Relaxed crystal structures

Tl3BS3 (P21/m), relaxed in PBE:
{"group": "P2_1/m", "cell": {"a": 5.884, "b": 9.97, "c": 6.746, "beta": 96.89}, "sites": [["Tl", "2e", 0.1474, 0.25, 0.0014], ["Tl", "4f", 0.2945, 0.5483, 0.6777], ["B", "2e", 0.6193, 0.25, 0.7337], ["S", "2e", 0.3424, 0.25, 0.5778], ["S", "4f", 0.2447, 0.5897, 0.1927]]}

K3BS3 (P21/m), relaxed in PBE:
{"group": "P2_1/m", "cell": {"a": 5.681, "b": 11.006, "c": 6.235, "beta": 92.88}, "sites": [["K", "2e", 0.2285, 0.25, 0.0213], ["K", "4f", 0.2756, 0.5259, 0.6804], ["B", "2e", 0.6664, 0.25, 0.7185], ["S", "2e", 0.4242, 0.25, 0.5105], ["S", "4f", 0.2209, 0.6045, 0.1723]]}

K3BP2 (C2/c), relaxed in PBE:
{"group": "C2/c", "cell": {"a": 9.545, "b": 8.931, "c": 8.918, "beta": 110.53}, "sites": [["K", "4e", 0, 0.6495, 0.25], ["K", "8f", 0.201, 0.0497, 0.4809], ["B", "4e", 0, 0.2825, 0.25], ["P", "8f", 0.1312, 0.2776, 0.1489]]}

Cs3BP2 (C2/c), relaxed in PBE:
{"group": "C2/c", "cell": {"a": 9.959, "b": 9.832, "c": 9.914, "beta": 109.95}, "sites": [["Cs", "4e", 0, 0.6574, 0.25], ["Cs", "8f", 0.2044, 0.0519, 0.4779], ["B", "4e", 0, 0.2881, 0.25], ["P", "8f", 0.1183, 0.2852, 0.1497]]}

Cs3BAs2 (C2/c), relaxed in PBE:
{"group": "C2/c", "cell": {"a": 10.198, "b": 10.056, "c": 10.162, "beta": 110.38}, "sites": [["Cs", "4e", 0, 0.6525, 0.25], ["Cs", "8f", 0.2039, 0.0542, 0.4782], ["B", "4e", 0, 0.2874, 0.25], ["As", "8f", 0.1217, 0.2844, 0.1464]]}

KB5C (P4mm), relaxed in PBE:
{"group": "P4mm", "cell": {"a": 4.22, "c": 3.972}, "sites": [["K", "1a", 0, 0, 0], ["B", "4f", 0.2052, 0.5, 0.5023], ["B", "1b", 0.5, 0.5, 0.1898], ["C", "1b", 0.5, 0.5, 0.7852]]}

NaB5C (P4mm), relaxed in PBE:
{"group": "P4mm", "cell": {"a": 4.161, "c": 3.908}, "sites": [["Na", "1a", 0, 0, 0.01], ["B", "4f", 0.2033, 0.5, 0.4962], ["B", "1b", 0.5, 0.5, 0.1819], ["C", "1b", 0.5, 0.5, 0.7793]]}

KB5C (Pmc21), relaxed in PBE:
{"group": "Pmc2_1", "cell": {"a": 4.214, "b": 5.803, "c": 5.785}, "sites": [["K", "2a", 0, 0.7597, 0], ["C", "2b", 0.5, 0.3982, 0.143], ["B", "2b", 0.5, 0.105, 0.8526], ["B", "2b", 0.5, 0.1085, 0.1488], ["B", "2b", 0.5, 0.4061, 0.8435], ["B", "4c", 0.2055, 0.2634, 0.0017]]}

KB5C (P4/nmm), relaxed in PBE:
{"group": "P4/nmm", "origin": 2, "cell": {"a": 5.965, "c": 3.973}, "sites": [["K", "2a", 0.75, 0.25, 0], ["B", "8j", 0.1025, 0.1025, 0.4833], ["B", "2c", 0.25, 0.25, 0.1704], ["C", "2c", 0.25, 0.25, 0.7656]]}

NaB5C (P4/nmm), relaxed in PBE:
{"group": "P4/nmm", "origin": 2, "cell": {"a": 5.874, "c": 3.907}, "sites": [["Na", "2a", 0.75, 0.25, 0], ["B", "8j", 0.1012, 0.1012, 0.4746], ["B", "2c", 0.25, 0.25, 0.1577], ["C", "2c", 0.25, 0.25, 0.7549]]}
